Relaxed surfaces of Ba3MoN4 (Pbca)

Miller indices refer to the conventional cell with roughly a = 10.9 Å, b = 10.3 Å, c = 12.2 Å. A slab's termination, or an adsorbate's site, needn't be the most stable one. Unless it was free, the lattice is the bulk crystal's, which may come from another functional.

A (112) slab (72 Ba, 24 Mo and 96 N atoms), relaxed in r2SCAN with the first 88 atoms held:
192
Lattice="15.0494 0 0 -0.6776 19.3445 0 0 0 31.2421" pbc="T T F"
Ba 6.091 17.397 12.23
N 3.182 13.404 12.277
N 7.744 14.044 12.405
N 0.162 14.086 12.37
Ba 1.79 16.777 12.359
Ba 7.949 1.903 12.63
N 10.489 3.279 12.644
Ba 9.767 16.441 12.631
Ba 5.722 12.216 12.7
Ba 4.018 7.039 13.001
Ba 13.699 11.881 12.971
N 8.719 19.023 13.033
Ba 7.859 5.645 13.54
Ba 2.491 10.487 13.511
N 12.161 17.848 13.479
Ba 0.786 5.31 13.812
Ba 11.791 1.085 13.881
N 11.069 14.247 13.868
Ba 13.608 15.624 13.881
N 6.346 3.44 14.141
N 13.814 3.482 14.107
Ba 4.718 0.75 14.153
N 3.326 4.123 14.235
Ba 0.417 0.129 14.282
Ba 11.535 5.054 14.392
N 1.94 7.903 14.527
N 9.371 7.972 14.471
N 3.589 17.244 14.474
N 14.037 7.281 14.709
Ba 11.992 9.019 14.7
Ba 6.882 9.215 14.757
Mo 8.262 18.712 14.818
N -0.049 10.214 14.86
Ba 2.95 14.14 14.867
Mo 5.008 4.372 15.025
N 0.637 16.937 15.044
N 5.465 6.183 15.093
Ba 8.06 14.155 15.07
N 8.255 16.867 15.1
N 7.258 0.089 15.226
Mo 0.33 8.433 15.309
N 4.094 11.646 15.329
N 11.676 11.603 15.363
Mo 11.448 13.437 15.517
Mo 2.247 17.591 15.725
N 10.278 0.038 15.913
N 2.696 0.081 15.879
Mo 14.042 3.251 15.933
N 7.114 11.595 16.016
N 8.907 5.502 16.149
N 5.439 14.161 16.142
Mo 9.364 7.312 16.217
N 13.057 14.092 16.198
Ba 5.634 16.873 16.172
N 14.421 1.47 16.382
Mo 5.432 12.316 16.424
Ba 10.744 16.889 16.375
Ba 7.49 2.469 16.485
Ba 2.38 2.665 16.542
N 0.335 4.403 16.533
N 12.432 3.781 16.715
N 5.001 3.712 16.771
Ba 2.837 6.63 16.85
N 10.105 13.785 16.768
N 11.046 7.562 17.007
Ba 13.954 11.555 16.96
N 0.558 8.202 17.135
N 8.026 8.244 17.101
Ba 9.654 10.935 17.089
Ba 13.586 6.374 17.43
Ba 2.581 10.599 17.361
Ba 0.086 15.405 17.361
N 2.626 16.781 17.374
Ba 11.881 1.197 17.731
Ba 6.513 6.039 17.702
N 1.533 13.181 17.763
Ba 10.354 4.645 18.241
N 4.975 12.006 18.209
Ba -0.004 19.148 18.271
Ba 7.972 18.812 18.542
N 3.883 8.405 18.598
Ba 6.422 9.781 18.612
Ba 3.928 14.588 18.611
N 5.95 16.985 18.837
Ba 11.904 14.252 18.883
N 13.532 16.942 18.872
Ba 7.603 13.631 19.012
N 10.512 17.625 18.965
Ba 2.608 2.933 8.047
Ba -0.042 7.191 7.968
N 1.774 5.524 8.405
Ba 9.551 16.037 8.893
Ba -0.017 11.502 9.006
Ba 8.27 11.082 9.176
N 3.485 0.999 9.399
N 13.738 9.154 9.353
N 6.194 9.442 9.429
Ba 11.885 6.551 9.546
N 10.609 9.704 9.643
Ba 4.165 11.092 9.726
N 1.455 13.835 9.737
N 11.4 3.8 9.79
Ba 7.495 5.989 9.813
N 9.063 13.723 9.807
Ba 4.023 15.021 9.765
Mo 1.205 5.13 10.115
N 5.985 13.167 10.071
N 1.145 3.246 10.2
N 14.54 5.98 10.244
Mo 12.314 10.108 10.211
N 12.833 11.921 10.249
Ba 14.054 14.998 10.191
N 7.394 16.067 10.185
Ba 0.96 0.463 10.274
Ba 10.765 0.733 10.422
N 8.359 3.641 10.537
Mo 7.458 14.251 10.596
N 11.151 17.459 10.589
N 3.744 17.452 10.696
Mo 3.509 19.303 10.833
Mo 10.055 4.144 11.011
N 9.931 6.029 11.08
Mo 6.318 9.16 11.234
Ba 13.509 3.342 11.294
N 14.221 17.366 11.309
N 13.206 0.63 11.391
N 2.354 5.652 11.437
N 1.061 11.347 11.375
Mo 1.523 13.167 11.471
N 5.695 0.571 11.687
Mo 12.553 18.124 11.665
Ba 3.522 3.183 11.785
N 6.693 7.392 11.775
Ba -0.269 8.306 11.765
N 7.657 10.338 11.811
Ba 9.67 8.557 11.886
N 4.689 9.773 11.941
N 12.384 9.517 11.989
Ba 10.062 12.533 12.028
N 2.787 0.171 12.107
N 11.585 11.513 19.135
Ba 3.633 18.496 19.214
N 9.682 1.912 19.301
N 1.988 2.167 19.253
N 6.715 1.346 19.431
Ba 4.702 3.128 19.356
Ba 14.641 3.378 19.477
N 7.679 4.292 19.467
Ba 10.85 8.501 19.457
N 8.677 11.113 19.555
Mo 1.142 12.904 19.577
N 12.018 6.032 19.805
Mo 12.171 17.862 19.771
N 13.311 0.337 19.867
Ba 0.862 8.342 19.948
N 1.166 11.054 19.851
N 14.523 13.662 19.933
Mo 8.054 2.525 20.008
N 4.441 5.655 20.162
Mo 4.317 7.541 20.231
Mo 10.186 11.726 20.409
N 9.95 13.577 20.546
Mo 6.236 16.778 20.647
N 6.013 8.044 20.705
N 2.543 13.57 20.653
Ba 3.606 10.951 20.82
Mo 2.058 1.577 21.031
N -0.168 5.704 20.998
N 13.227 8.438 21.042
Ba 13.412 11.221 20.968
N 0.862 19.108 20.993
Mo 13.167 6.554 21.127
N 6.3 14.962 21.057
Ba -0.36 16.031 21.051
N 7.709 17.862 21.171
Ba 6.877 5.696 21.429
N 4.632 17.306 21.435
Ba 10.207 0.592 21.516
N 2.972 7.884 21.452
Ba 9.671 16.007 21.477
N 12.24 17.194 21.505
N 3.763 1.981 21.599
Ba 2.487 5.133 21.696
N 8.178 2.242 21.813
N 10.886 10.685 21.843
N 0.634 2.53 21.889
Ba 6.102 0.603 22.066
Ba 14.389 0.183 22.236
Ba 4.143 14.991 22.35
N 12.598 6.16 22.837
Ba 11.764 8.752 23.195
Ba 14.414 4.493 23.274

A (112) slab (72 Ba, 24 Mo and 96 N atoms), relaxed in r2SCAN:
192
Lattice="15.0494 0 0 -0.6776 19.3445 0 0 0 29.545" pbc="T T F"
Ba 2.465 10.051 7.984
Ba 7.788 5.524 8.165
Ba 13.122 15.785 8.236
Ba 0.982 5.191 8.296
Ba 12.035 1.068 8.533
N 10.859 14.281 8.498
N 13.813 3.485 8.59
Ba 4.838 0.67 8.67
N 6.396 3.35 8.678
N 9.315 7.924 8.843
N 3.608 17.39 8.838
N 12.288 18.185 8.802
N 3.295 3.972 8.909
N 1.862 7.754 8.917
Ba 11.89 9.148 8.944
Ba -0.424 19.29 8.943
Ba 11.941 5.387 9.028
N 13.866 7.298 9.273
Ba 6.852 9.091 9.319
N 0.31 10.172 9.32
Ba 8.239 14.125 9.302
Mo 8.101 18.694 9.338
N 0.576 16.804 9.427
Mo 5.034 4.32 9.473
N 5.631 6.118 9.48
N 4.014 11.436 9.65
Mo 0.316 8.349 9.75
Ba 2.8 14.084 9.658
N 8.211 16.965 9.786
N 6.485 19.309 9.856
N 11.718 11.549 9.951
Mo 11.385 13.408 10.002
Mo 2.22 17.513 10.018
N 10.07 0.258 10.213
N 2.698 0.012 10.299
Mo 14.099 3.299 10.411
N 7.108 11.498 10.394
N 5.33 14.044 10.437
N 8.983 5.463 10.516
Ba 5.534 16.716 10.509
Mo 9.408 7.299 10.581
N 12.95 14.248 10.605
Mo 5.399 12.198 10.691
Ba 10.804 16.916 10.752
N 14.395 1.523 10.921
Ba 7.581 2.513 10.869
N 0.429 4.436 10.942
Ba 2.437 2.611 10.992
Ba 2.947 6.586 11.104
N 12.519 3.92 11.207
Ba 14.06 11.614 11.167
N 9.968 13.686 11.233
N 5.1 3.736 11.262
N 11.113 7.614 11.304
N 8.068 8.219 11.491
N 0.644 8.123 11.557
Ba 9.674 10.901 11.559
N 2.729 16.592 11.598
Ba 0.012 15.457 11.737
Ba 2.575 10.484 11.774
Ba 13.667 6.414 11.997
N 1.554 13.187 12.092
Ba 11.876 1.219 12.198
Ba 6.539 6.009 12.173
N 4.944 11.923 12.474
Ba 10.387 4.678 12.69
Ba -0.024 19.156 12.712
N 4.024 8.318 12.914
Ba 6.444 9.792 13.018
Ba 4.043 14.471 13.048
Ba 7.907 18.823 13.017
N 5.893 16.964 13.205
Ba 7.677 13.616 13.314
Ba 11.896 14.21 13.309
N 13.494 16.98 13.296
N 10.493 17.785 13.355
Ba 3.601 18.418 13.429
N 2.238 2.073 13.648
N 9.885 2.133 13.743
N 11.43 11.361 13.736
N 6.926 1.489 13.915
Ba 4.839 3.142 13.867
Ba 14.803 3.333 13.936
Mo 1.1 12.86 13.893
Ba 10.875 8.349 13.968
N 7.909 4.437 14.105
N 13.351 0.406 14.249
Ba 0.864 8.284 14.235
N 1.059 11.02 14.193
N 8.473 11.105 14.228
Mo 12.164 17.943 14.166
N 14.489 13.596 14.353
Mo 8.262 2.644 14.517
N 11.914 5.89 14.538
N 4.533 5.729 14.56
Mo 4.308 7.571 14.606
Mo 10.064 11.773 14.939
N 2.458 13.455 15.007
N 9.839 13.616 14.985
Mo 6.11 16.7 15.028
N -0.117 5.749 15.192
N 5.898 8.239 15.317
Ba 13.508 11.06 15.31
N 1.02 18.938 15.296
Mo 2.208 1.401 15.379
N 13.313 8.325 15.352
N 6.463 14.908 15.44
Ba 3.497 10.995 15.577
Ba -0.431 16.012 15.609
N 7.445 17.856 15.63
Mo 13.272 6.484 15.652
Ba 9.533 16.202 15.678
N 2.942 7.983 15.809
N 4.487 17.212 15.802
N 12.134 17.271 15.897
Ba 10.771 0.926 16.116
N 3.879 1.56 16.19
N 0.878 2.365 16.249
Ba 2.476 5.135 16.236
Ba 6.694 5.728 16.231
N 8.479 2.381 16.34
Ba 6.465 0.522 16.528
Ba 10.329 4.874 16.497
Ba 7.927 9.552 16.527
N 10.347 11.026 16.631
Ba 14.395 0.189 16.833
Ba 3.985 14.667 16.855
N 9.428 7.421 17.071
Ba 2.496 18.126 17.347
Ba 7.833 13.336 17.372
N 12.818 6.157 17.453
Ba 0.705 12.93 17.548
Ba 14.36 3.887 17.808
Ba 11.797 8.861 17.771
N 11.643 2.753 17.947
Ba 4.698 8.444 17.986
N 13.728 11.221 17.988
N 6.304 11.126 18.054
N 3.259 11.73 18.241
N 4.404 5.659 18.312
N 1.853 15.425 18.338
N 9.272 15.609 18.283
Ba 0.312 7.73 18.378
Ba 11.425 12.758 18.441
N 13.943 14.908 18.603
Ba 11.935 16.734 18.553
N -0.024 17.821 18.624
Ba 6.791 16.831 18.676
Ba 3.568 2.428 18.793
N 1.422 5.096 18.94
Mo 8.973 7.147 18.854
Ba 8.838 2.629 19.036
Mo 4.964 12.045 18.964
N 5.389 13.881 19.029
N 9.042 5.3 19.108
Mo 0.273 16.046 19.134
N 7.264 7.847 19.151
N 11.673 19.333 19.246
N 4.302 19.086 19.332
Mo 12.152 1.832 19.527
Mo 2.987 5.936 19.543
N 2.654 7.796 19.594
N 7.887 0.035 19.689
N 6.161 2.38 19.759
Mo 14.056 10.995 19.795
Ba 11.572 5.26 19.887
N 10.358 7.909 19.895
N 13.795 2.54 20.118
N 8.741 13.227 20.065
Mo 9.338 15.025 20.072
Mo 6.271 0.651 20.207
Ba 6.133 5.22 20.243
N 14.062 9.173 20.225
Ba 7.519 10.254 20.226
N 0.506 12.047 20.272
Ba 2.431 13.957 20.517
Ba 14.796 0.055 20.602
Ba 2.482 10.196 20.601
N 12.509 11.591 20.628
N 11.077 15.373 20.636
N 2.084 1.159 20.743
N 10.764 1.954 20.707
N 5.057 11.421 20.702
N 7.976 15.995 20.867
Ba 9.534 18.675 20.875
N 3.513 5.063 21.047
N 0.558 15.859 20.955
Ba 2.337 18.276 21.012
Ba 13.39 14.154 21.249
Ba 1.25 3.56 21.309
Ba 6.584 13.821 21.38
Ba 11.907 9.294 21.561

A (101) slab (48 Ba, 16 Mo and 64 N atoms), relaxed in r2SCAN with the first 71 atoms held:
128
Lattice="10.3992 0 0 0 16.3256 0 0 0 33.5765" pbc="T T F"
N 4.442 3.581 12.393
Ba 6.501 5.628 12.366
Ba 2.078 1.436 12.464
N 4.442 11.451 12.654
Ba 3.898 14.207 12.832
Ba 7.278 1.853 12.931
N 7.397 9.112 12.983
N 2.197 9.445 13.356
N 8.429 12.991 13.413
N 1.97 4.914 13.509
Ba 10.074 10.833 13.595
Mo 7.259 14.432 13.612
Mo 3.14 10.971 13.905
Ba 0.325 14.569 13.923
N 8.429 4.162 14.008
N 1.97 12.411 14.104
N 8.202 15.957 14.161
N 3.003 16.29 14.534
Ba 3.122 7.224 14.587
Ba 6.501 11.195 14.686
N 5.957 13.952 14.863
N 5.957 5.496 15.125
Ba 8.321 7.641 15.053
Ba 3.898 3.449 15.152
N 6.456 2.527 15.503
Mo 7.259 4.199 15.462
Ba 0.325 4.492 15.633
N 3.943 10.743 15.562
Ba 5.525 0.046 15.94
N 9.142 10.121 16.011
Mo 2.06 0.34 16.111
N 1.257 2.011 16.07
Ba 9.098 1.09 16.422
N 0.758 15.368 16.448
Ba 3.122 13.223 16.52
N 0.758 6.912 16.71
Ba 1.301 9.669 16.887
N 8.202 4.574 17.039
Ba 8.321 13.64 16.987
N 3.003 4.907 17.412
N 7.169 8.453 17.469
N 3.23 0.376 17.565
Ba 5.525 6.295 17.65
Mo 8.34 9.893 17.668
Mo 2.06 6.432 17.961
Ba 4.875 10.031 17.979
N 7.169 15.95 18.064
N 3.23 7.873 18.16
N 7.397 11.419 18.217
Ba 2.078 2.685 18.642
N 2.197 11.752 18.59
Ba 9.098 6.657 18.742
N 9.642 9.413 18.919
Ba 7.278 3.102 19.109
N 9.642 0.957 19.181
Ba 1.301 15.236 19.207
Mo 8.34 15.986 19.518
N 1.257 6.205 19.618
N 9.142 14.315 19.559
Ba 4.875 16.28 19.689
Ba 10.074 11.833 19.996
N 6.456 5.583 20.067
N 3.943 13.798 20.126
Mo 3.14 12.127 20.167
N 4.442 10.83 20.504
Ba 6.501 12.877 20.477
Ba 2.078 8.685 20.576
N 4.442 2.374 20.766
Ba 3.898 5.131 20.943
Ba 7.278 9.102 21.042
N 7.397 0.035 21.095
N 9.1 3.585 8.345
Ba 1.006 2.419 8.75
N 0.83 16.092 8.812
Ba 8.165 6.066 8.976
N 6.997 1.32 9.393
Ba 5.487 15.469 9.509
N 3.15 13.97 9.552
Mo 8.199 2.728 9.681
Ba 4.758 2.906 9.855
Mo 2.156 15.509 9.913
N 7.098 8.596 10.08
N 3.373 0.583 10.294
N 7.224 4.132 10.427
Ba 9.197 15.866 10.381
N 2.171 4.319 10.576
Ba 1.77 12.346 10.809
N 9.553 2.06 10.857
N 9.672 10.055 11.106
Ba 1.322 7.992 11.237
Ba 7.206 11.996 11.25
N 9.292 7.066 11.35
Mo 8.382 8.716 11.359
Ba 4.995 8.964 11.55
N 1.24 15.005 11.487
Ba 10.11 4.517 11.875
N 6.49 14.55 11.9
N 3.864 6.621 12.003
Mo 3.13 4.875 12.05
N 2.185 0.334 21.367
N 8.352 3.853 21.541
Ba 10.013 1.656 21.693
Mo 7.207 5.333 21.745
N 2.022 12.262 21.683
Mo 3.083 1.871 21.982
Ba 0.268 5.502 22.018
N 8.362 11.342 21.986
N 1.889 3.316 22.186
N 8.165 6.857 22.281
N 3.219 7.175 22.535
Ba 3.232 14.571 22.539
Ba 6.317 2.212 22.746
N 5.812 4.894 22.909
N 0.87 9.006 23.239
N 5.972 12.783 23.199
Ba 4.032 10.631 23.297
Mo 7.32 11.479 23.515
N 3.919 1.629 23.579
Ba 0.294 11.471 23.614
N 6.6 9.763 23.726
Mo 2.125 7.756 23.95
Ba 7.476 14.581 23.971
Ba 5.449 7.356 24.16
Ba 2.956 4.275 24.392
Ba 9.212 7.933 24.384
N 1.102 6.296 24.529
N 8.434 12.347 24.705
N 3.343 8.498 25.074
